Relaxed structures: amorphous Si36As28Se36

A learned potential made each cell by melting and quenching, and DFT then relaxed it at 0 K.

A cell of the glass, with its volume free (28 As, 36 Se and 36 Si atoms), relaxed in r2SCAN+rVV10:
100
Lattice="14.0465 0 0 0 14.0465 0 0 0 14.0465" pbc="T T T"
Si 6.566 5.505 0.036
Si 10.79 13.706 0.222
Se 9.437 8.81 0.285
As 1.604 7.478 0.449
Se 6.076 13.249 0.391
As 9.973 4.196 0.471
Si 8.086 2.899 0.936
As 0.659 13.103 0.932
As 5.853 7.606 0.983
Si 3.621 6.594 1.134
Si 2.318 9.511 1.266
Se 12.714 9.76 1.281
Si 4.707 10.995 1.831
As 7.052 11.501 1.767
As 4.945 2.583 1.918
Si 0.541 10.906 1.905
Si 6.331 0.65 2.143
As 1.724 2.475 2.14
As 6.693 4.316 2.119
Si 13.411 2.156 2.216
Se 8.521 1.22 2.417
Se 11.06 13.142 2.432
Si 13.228 13.931 2.636
As 3.613 12.925 2.808
Se 13.806 5.731 3.031
Se 3.761 9.293 3.1
Se 3.638 5.646 3.236
Si 1.661 4.516 3.392
As 10.369 4.154 3.506
Si 12.722 3.831 3.705
Se 9.915 6.517 3.849
As 5.533 13.747 4.137
Si 0.577 11.301 4.235
Si 2.426 1.79 4.344
As 4.813 2.101 4.381
As 2.786 11.893 4.91
As 13.499 13.315 4.907
Se 6.472 9.344 5.167
Se 13.821 9.443 5.344
As 9.327 3.416 5.614
As 1.815 3.715 5.643
As 13.57 2.848 5.726
Si 8.898 5.716 5.749
As 1.703 14.024 5.732
Se 6.614 5.586 5.786
Se 3.616 7.016 6.488
Si 5.841 7.585 6.499
Se 7.645 0.765 6.688
Se 12.78 4.691 7.062
Si 6.895 10.239 7.228
Se 8.938 11.224 7.323
Si 10.843 3.603 7.414
Si 0.417 9.888 7.506
Se 9.705 6.766 7.606
Se 2.694 10.216 7.629
Se 5.546 11.944 7.945
Si 7.575 12.949 7.987
Se 11.04 1.455 8.165
Se 13.441 11.769 8.286
Se 13.645 8.026 8.548
Se 6.602 8.374 8.505
Si 8.766 1.47 8.578
Si 3.396 6.872 8.738
Se 3.602 2.023 9.102
As 9.89 4.922 9.13
As 1.603 5.405 9.202
As 7.782 3.539 9.334
Se 3.086 9.013 9.65
As 5.133 5.844 10.025
Se 8.24 13.803 9.991
Si 3.395 4.124 10.062
Se 0.061 1.509 10.344
Si 0.391 11.988 10.35
Se 2.575 12.75 10.362
Se 10.395 8.897 10.454
Si 2.252 0.934 10.647
Si 13.937 8.142 10.861
As 12.886 13.611 11.093
Si 1.602 6.53 11.347
Se 10.558 2.329 11.423
Si 8.462 3.293 11.623
As 11.807 7.236 11.608
Si 3.932 6.924 11.886
As 0.572 10.161 11.894
Se 6.734 9.981 12.036
Si 2.814 3.655 12.281
Si 10.936 9.206 12.605
Se 0.874 4.769 12.725
As 8.645 5.407 12.723
Se 2.945 1.457 12.8
Se 7.175 1.986 13.003
Se 9.312 12.385 12.973
Si 5.018 8.781 13.121
Si 12.663 10.644 13.199
As 4.309 5.105 13.432
Si 12.877 12.995 13.417
Si 10.857 2.074 13.671
As 3.688 10.682 13.75
Si 8.075 10.592 13.833
Se 13.128 2.302 13.968

A cell of the glass, with its volume free (28 As, 36 Se and 36 Si atoms), relaxed in r2SCAN+rVV10:
100
Lattice="14.1103 0 0 0 14.1103 0 0 0 14.1103" pbc="T T T"
Si 0.363 3.949 0.002
Si 2.17 7.067 0.109
Se 12.512 11.703 0.076
Si 6.331 5.774 0.201
As 8.818 10.841 0.844
As 8.503 2.084 0.892
Si 6.353 1.095 0.959
Se 4.87 4.24 1.038
Si 12.442 3.566 1.066
Se 12.362 1.268 1.232
As 3.47 10.338 1.297
Si 10.228 0.42 1.39
As 1.418 8.915 1.423
Si 9.268 4.321 1.52
Si 6.658 13.038 1.465
Si 3.054 5.461 1.634
Se 5.414 8.922 1.659
Se 7.91 6.096 1.843
Se 1.576 3.74 1.939
Se 12.373 7.039 2.107
Se 4.82 0.119 2.297
Si 12.185 4.921 2.974
As 7.961 11.819 3.014
Se 1.628 12.59 3.224
Se 12.169 10.428 3.346
Si 9.706 13.402 3.416
Si 1.749 7.928 3.536
Se 10.112 4.135 3.626
As 3.623 11.268 3.603
Se 3.388 6.316 3.712
Si 13.642 7.314 4.025
Si 11.456 12.212 4.586
Se 13.381 5.192 4.908
Si 2.53 9.592 4.974
As 9.181 9.46 5.068
Se 9.092 0.809 5.159
Se 5.159 2.006 5.177
As 12.66 9.094 5.368
Si 0.909 12.476 5.395
Se 13.047 13.718 5.363
As 10.514 7.498 5.602
Se 1.615 2.806 6.125
Se 7.054 8.953 6.117
Si 6.832 0.956 6.283
As 4.088 8.408 6.355
As 0.871 10.382 6.404
As 10.374 11.19 6.458
Si 3.378 1.422 6.593
As 2.756 13.276 6.703
Se 6.706 12.843 6.754
Si 9.013 13.081 6.79
As 2.238 6.947 7.166
As 3.865 5.139 7.586
Si 10.766 7.659 7.937
Se 7.397 2.341 7.971
Si 2.285 3.514 8.243
As 3.651 10.04 8.179
Si 7.184 8.54 8.394
Se 13.006 8.129 8.529
Se 10.075 13.926 8.589
As 3.756 1.767 8.938
Si 2.182 14.071 8.89
Se 10.496 5.636 9.023
As 7.01 6.245 9.017
As 2.101 8.355 9.185
As 9.376 9.168 9.169
As 0.407 4.432 9.412
Se 5.751 9.958 9.466
As 14.016 0.355 9.567
Si 8.357 0.982 9.604
As 4.886 5.394 9.776
Se 12.252 11.303 10.107
Se 6.788 13.523 10.279
Se 2.666 12.411 10.431
Si 9.852 7.241 10.536
Si 3.332 6.952 10.629
Si 12.729 9.123 10.575
As 13.572 2.52 10.69
As 9.294 2.448 11.1
Si 1.763 5.282 11.228
Si 7.744 6.69 11.259
Si 0.826 13.327 11.457
Se 3.05 3.518 11.947
Se 9.88 12.464 11.895
Se 11.395 7.971 12.039
Se 0.401 9.533 11.976
Si 13.455 11.586 12.039
Si 7.807 13.281 12.33
Se 7.215 4.797 12.45
Se 7.303 8.614 12.425
Si 1.08 2.473 12.455
As 3.533 8.246 12.638
Si 7.99 1.462 12.679
Se 5.667 1.666 13.012
As 0.35 6.073 13.031
Se 1.376 0.404 13.341
Si 5.567 7.881 13.726
As 6.736 11.616 13.709
Se 10.788 4.59 13.949
Si 10.338 12.515 14.099

A cell of the glass, with its volume free (28 As, 36 Se and 36 Si atoms), relaxed in r2SCAN+rVV10:
100
Lattice="13.9143 0 0 0 13.9143 0 0 0 13.9143" pbc="T T T"
Se 11.94 2.612 0.006
As 5.727 12.979 0.008
Si 11.241 0.456 0.114
Si 9.396 8.328 0.244
Si 13.329 11.585 0.369
Se 1.558 12.424 0.417
Se 0.191 5.818 0.5
Si 12.703 7.596 0.508
As 5.337 2.797 0.873
Si 7.762 13.826 0.895
As 7.668 2.219 1.599
Si 4.771 8.4 1.555
As 1.499 1.635 1.769
Se 4.573 6.098 1.805
As 2.511 9.092 1.88
Si 10.073 10.943 1.887
Si 13.11 1.976 1.971
Si 2.73 11.461 2.125
Si 4.866 12.569 2.137
As 11.522 0.15 2.418
Si 10.04 8.658 2.515
As 12.282 11.718 2.508
Se 12.253 8.001 2.676
As 8.567 12.548 2.803
As 2.071 3.742 2.888
Si 4.322 3.069 3.001
As 6.362 8.975 3.226
Si 6.519 11.382 3.279
Se 12.254 3.624 3.394
As 4.84 0.732 3.465
Se 7.837 5.105 3.833
As 7.184 1.494 3.906
Se 1.851 11.571 4.242
Si 2.592 9.381 4.283
Si 6.182 3.603 4.421
Se 9.372 8.382 4.643
Si 4.788 8.844 5.052
Si 1.808 3.038 5.172
Se 0.462 1.128 5.27
Si 12.954 2.903 5.463
Se 1.086 8.06 5.483
Si 8.325 6.465 5.647
Si 6.529 11.753 5.583
As 3.991 0.058 5.668
Se 4.735 6.745 5.872
Si 3.663 2.314 6.389
Se 0.447 4.453 6.382
Se 5.58 3.58 6.616
As 6.27 13.878 6.629
Se 11.118 2.487 6.736
Se 10.328 5.904 6.729
As 4.843 10.528 6.671
As 8.483 10.883 6.65
As 9.325 13.237 6.884
As 11.833 12.9 7.031
As 6.75 7.035 7.176
Se 12.024 9.292 7.397
Si 0.394 8.978 7.499
As 2.103 12.793 7.621
Si 11.922 0.989 8.298
As 6.691 10.396 8.358
Se 3.17 2.388 8.593
Si 1.371 10.793 8.695
Si 11.858 11.214 8.69
Si 5.919 12.646 8.672
Si 10.011 5.709 8.973
Se 0.93 7.27 8.96
Si 1.715 0.678 9.116
Si 9.172 13.311 9.251
Si 3.694 12.433 9.413
Se 13.636 1.626 9.638
Se 8.345 4.268 9.558
Se 9.649 7.908 9.726
Se 11.997 4.946 9.848
Se 3.214 10.204 9.92
Se 10.365 1.195 9.963
Se 4.925 5.206 10.035
Se 10.009 11.3 10.046
Se 13.603 11.246 10.17
Se 7.153 13.75 10.247
Si 13.213 6.792 10.529
As 7.419 7.964 10.709
Si 7.019 5.606 10.842
As 2.745 13.815 11.106
As 4.431 1.644 11.406
As 11.708 8.528 11.421
Se 1.865 3.928 11.824
Si 3.689 5.286 11.963
Si 0.834 5.974 12.212
Se 2.678 7.333 12.198
Se 12.554 13.018 12.69
Se 9.199 0.02 13.038
As 10.918 6.846 13.082
Si 7.45 7.64 13.123
As 7.417 5.253 13.167
Se 13.686 9.402 13.267
Se 5.565 8.95 13.376
Se 9.683 10.524 13.559
As 4.071 0.983 13.658
Si 5.177 4.995 13.799

A cell of the glass, with its volume free (28 As, 36 Se and 36 Si atoms), relaxed in r2SCAN+rVV10:
100
Lattice="14.0894 0 0 0 14.0894 0 0 0 14.0894" pbc="T T T"
Se 8.998 1.024 0.04
Se 6.124 2.876 0.128
As 13.313 9.981 0.424
Si 13.319 12.352 0.422
Si 7.841 4.38 0.632
Se 5.642 12.788 0.568
Si 4.171 11.04 0.658
As 1.438 13.185 0.685
As 1.618 9.405 0.822
Se 3.667 5.646 0.928
Se 5.626 9.29 0.986
Si 9.513 13.153 1.145
As 6.961 6.511 1.155
Si 7.029 11.069 1.224
Si 2.033 4.208 1.579
Se 13.724 6.76 1.789
As 10.491 8.263 1.994
Si 11.687 12.981 1.976
As 2.329 11.373 2.148
Se 9.377 4.244 2.335
Se 12.228 1.072 2.582
Si 8.914 6.522 2.566
Se 2.768 2.366 2.702
Si 0.676 5.263 3.127
As 8.1 13.472 3.105
Si 12.355 7.619 3.439
As 7.524 11.1 3.508
Si 9.673 9.892 3.574
Si 11.272 11.608 3.868
As 13.004 3.901 4.021
Se 5.662 3.712 4.314
Se 13.85 9.107 4.39
Si 3.361 3.733 4.525
Se 5.98 7.728 4.542
Si 11.223 0.956 4.634
As 2.426 5.947 4.569
Si 9.842 13.242 4.675
As 11.631 5.782 4.811
Si 8.169 7.088 4.77
As 1.118 12.161 5.002
Si 13.127 11.15 5.217
Se 9.844 2.687 5.251
Se 9.524 8.762 5.607
Se 12.799 0.58 6.246
Si 6.482 4.328 6.385
As 13.109 4.536 6.383
Se 8.45 5.488 6.382
Se 3.141 8.57 6.391
Se 2.445 2.891 6.452
Si 1.373 4.962 6.476
Si 5.256 7.738 6.725
As 9.112 13.275 6.921
Si 9.067 1.607 7.123
As 5.759 11.324 7.067
As 1.512 11.901 7.33
Si 3.484 10.595 7.438
Se 12.176 11.006 7.354
Si 11.456 13.194 7.433
Se 6.902 2.398 7.602
Se 4.999 5.594 7.625
As 6.656 9.197 7.993
Se 3.07 13.765 8.032
Se 0.069 7.698 8.068
As 1.811 6.057 8.586
As 10.399 2.324 9.013
Si 11.669 0.296 9.407
As 6.23 12.054 9.431
Se 13.89 0.955 9.48
Se 10.808 6.525 9.538
As 3.188 10.213 9.75
Si 3.904 12.501 9.721
As 0.147 4.518 9.818
Si 13.093 6.615 9.763
As 5.6 9.735 10.202
Se 8.672 1.87 10.652
As 0.281 11.722 11.005
Se 11.304 9.927 11.101
As 10.851 13.173 11.309
Si 10.612 7.769 11.462
As 3.276 3.439 11.57
Si 13.734 1.197 11.739
Se 3.476 13.65 11.736
Si 13.669 7.613 11.778
Si 1.375 4.805 11.896
Se 5.58 6.027 11.928
Se 8.423 8.315 11.886
Si 13.379 9.879 12.133
Si 10.202 1.145 12.176
Si 12.995 13.14 12.315
Se 11.996 2.623 12.351
Se 1.667 6.981 12.434
Si 1.97 12.148 12.641
Se 9.022 4.731 12.775
As 1.795 1.782 12.852
As 3.022 10.096 12.928
Si 7.613 6.486 12.967
Se 11.913 6.81 13.085
Si 4.674 4.432 13.322
Se 0.512 3.708 13.93
Se 8.965 11.229 14.071

A cell of the glass, with its volume free (28 As, 36 Se and 36 Si atoms), relaxed in r2SCAN+rVV10:
100
Lattice="14.1782 0 0 0 14.1782 0 0 0 14.1782" pbc="T T T"
Se 11.578 1.454 0.058
As 6.147 13.938 0.192
Si 4.511 8.809 0.299
As 4.968 3.382 0.659
As 6.605 9.922 0.711
Si 10.14 13.901 0.706
Se 7.468 6.161 0.839
Se 0.335 7.922 0.836
Se 10.174 8.422 0.899
Si 10.35 3.103 1.041
Se 8.137 2.557 1.172
As 0.347 3.406 1.175
Si 9.716 6.231 1.346
As 2.471 13.655 1.462
As 13.441 12.009 1.725
As 0.117 0.158 1.765
Si 2.166 4.771 1.848
As 12.887 4.982 2.262
As 4.07 7.567 2.303
Si 1.75 6.933 2.507
Si 3.685 3.248 2.673
Se 10.061 13.704 2.945
Si 6.419 9.668 3.083
Si 2.901 1.067 3.208
As 11.246 3.388 3.191
As 0.842 11.015 3.268
Si 11.786 12.207 3.41
As 9.772 5.333 3.61
Se 4.19 9.635 3.563
As 10.983 10.057 3.91
As 0.684 0.837 4.122
As 13.41 9.296 4.117
Se 7.25 11.543 4.123
Se 5.082 4.081 4.282
Se 7.497 8.06 4.326
Se 4.668 0.375 4.545
Si 13.557 5.568 4.496
As 1.26 6.901 4.77
As 11.397 6.744 4.907
Si 0.574 12.749 4.9
As 12.496 12.779 5.604
Si 4.507 2.374 5.664
Si 7.426 9.912 5.709
As 12.278 10.339 6.03
Se 13.235 3.993 6.258
Se 2.22 12.272 6.445
Se 2.386 2.61 6.529
Si 11.316 5.11 6.606
Se 9.345 3.978 6.973
Se 5.645 9.972 7.156
Se 9.133 10.003 7.225
Se 5.759 2.701 7.546
Se 13.774 0.465 8.206
Si 3.663 3.297 8.311
Si 1.28 13.097 8.334
Se 7.327 7.019 8.501
Si 7.354 9.336 8.53
Se 0.42 6.606 8.63
Se 3.862 5.556 8.659
Se 11.078 6.1 8.905
Se 4.831 13.494 8.885
As 10.006 3.9 9.328
Se 0.17 11.373 9.39
Si 12.965 13.134 9.749
Se 8.087 0.684 9.822
Se 10.794 12.438 9.789
Si 2.817 14.04 9.847
Si 13.098 5.794 10.09
Si 2.082 5.862 10.06
Si 2.972 2.2 10.278
Se 13.327 3.538 10.396
Si 5.979 0.303 10.605
Si 7.434 6.555 10.713
As 4.699 9.684 10.749
Se 8.221 4.403 10.829
Si 7.073 9.82 10.827
Si 1.354 3.789 11.102
As 5.107 2.385 11.371
As 2.102 7.771 11.519
Se 13.065 0.077 11.722
As 9.399 1.254 11.836
As 8.605 8.28 11.795
Se 7.912 11.673 11.835
Si 10.889 13.522 11.815
Se 5.539 5.991 11.856
As 2.227 12.91 11.877
Se 12.762 7.033 11.985
Si 4.341 7.901 12.312
Si 4.1 11.458 12.266
Si 6.002 12.842 12.284
Si 0.636 6.715 13.081
Si 1.229 4.451 13.355
As 2.476 0.659 13.475
Si 4.675 1.463 13.515
Se 10.807 12.105 13.656
Se 10.726 4.917 13.912
Si 8.261 0.74 13.952
As 3.419 5.101 13.994
Si 8.058 8.193 14.165
Se 3.109 10.605 14.162

A cell of the glass, with its volume free (28 As, 36 Se and 36 Si atoms), relaxed in r2SCAN+rVV10:
100
Lattice="13.7663 0 0 0 13.7663 0 0 0 13.7663" pbc="T T T"
As 0.939 7.293 0.006
Si 2.79 8.728 0.393
As 4.083 4.552 0.476
Se 4.5 11.856 0.512
Si 9.765 12.494 0.513
Si 2.385 11.011 0.811
As 8.084 5.546 1.021
Se 7.341 8.937 1.018
Se 0.735 1.373 1.263
Si 13.682 3.493 1.499
Se 7.743 12.617 1.544
Se 11.569 12.795 1.902
As 11.457 2.898 2.126
As 9.772 6.685 2.431
Si 1.176 7.051 2.419
As 3.468 7.819 2.463
As 7.926 3.504 2.577
Si 7.685 10.583 2.641
Si 3.449 4.18 2.793
Se 2.007 11.374 3.032
Si 1.168 4.737 3.071
Se 13.208 8.399 3.121
Se 3.744 1.985 3.338
Si 10.026 4.436 3.268
As 0.272 0.335 3.396
Si 3.524 9.788 3.782
Si 10.678 12.336 3.999
Si 12.569 2.097 4.097
As 9.665 10.214 4.098
Si 5.735 10.692 4.053
Se 4.797 5.426 4.228
Se 8.207 7.469 4.203
Se 5.312 12.93 4.332
As 9.143 0.334 4.475
Si 6.774 4.303 4.478
Si 1.838 1.689 4.595
As 0.472 3.59 5.092
Si 0.079 8.633 5.315
As 10.494 4.993 5.527
As 12.678 12.163 5.458
Si 10.973 1.315 5.635
Se 6.552 2.331 5.594
Si 8.228 5.691 5.618
Si 2.341 9.243 5.785
As 6.475 9.59 6.038
Si 8.536 10.764 6.213
Se 13.53 6.579 6.268
Se 2.244 0.322 6.403
As 12.221 9.921 6.509
Si 6.016 13.026 6.528
As 8.414 13.116 6.628
As 10.093 3.033 6.97
Se 3.296 7.515 6.958
As 2.847 3.817 7.266
Se 2.056 10.951 7.28
As 11.56 13.461 7.28
Se 5.457 11.086 7.611
Si 6.327 2.86 7.8
Si 8.137 6.062 7.913
Si 1.311 6.87 7.925
Si 3.216 1.595 8.072
Se 4.929 4.629 8.185
Si 0.131 10.201 8.233
Se 13.233 1.204 8.256
As 5.451 0.73 8.395
Se 10.188 6.946 8.464
Se 9.25 10.542 8.487
Si 11.743 2.839 8.741
Se 6.699 7.617 8.779
As 8.155 3.93 8.992
Si 1.507 4.817 9.065
Si 8.749 8.473 9.352
Se 0.381 8.276 9.471
Se 12.998 4.594 9.589
Se 13.58 11.717 9.95
Se 2.247 1.391 10.178
Se 9.042 0.362 10.408
Si 10.33 2.336 10.655
As 5.842 2.509 10.713
Se 3.518 11.7 10.663
As 2.986 5.223 10.937
As 6.973 4.652 11.141
Si 3.581 2.927 11.29
As 1.431 10.647 11.421
Se 6.942 11.13 11.538
Se 9.012 7.945 11.59
Si 8.961 3.719 12.095
Si 4.811 10.76 12.287
Se 11.685 1.425 12.367
Se 4.352 8.517 12.486
Si 9.67 0.426 12.626
As 5.945 1.082 12.72
Si 8.262 9.728 12.816
Se 0.098 3.988 13.032
Si 2.002 5.254 13.128
Se 10.323 10.605 13.156
Se 0.755 12.013 13.334
As 10.134 5.04 13.543
Se 8.096 1.991 13.573
As 3.782 2.179 13.588
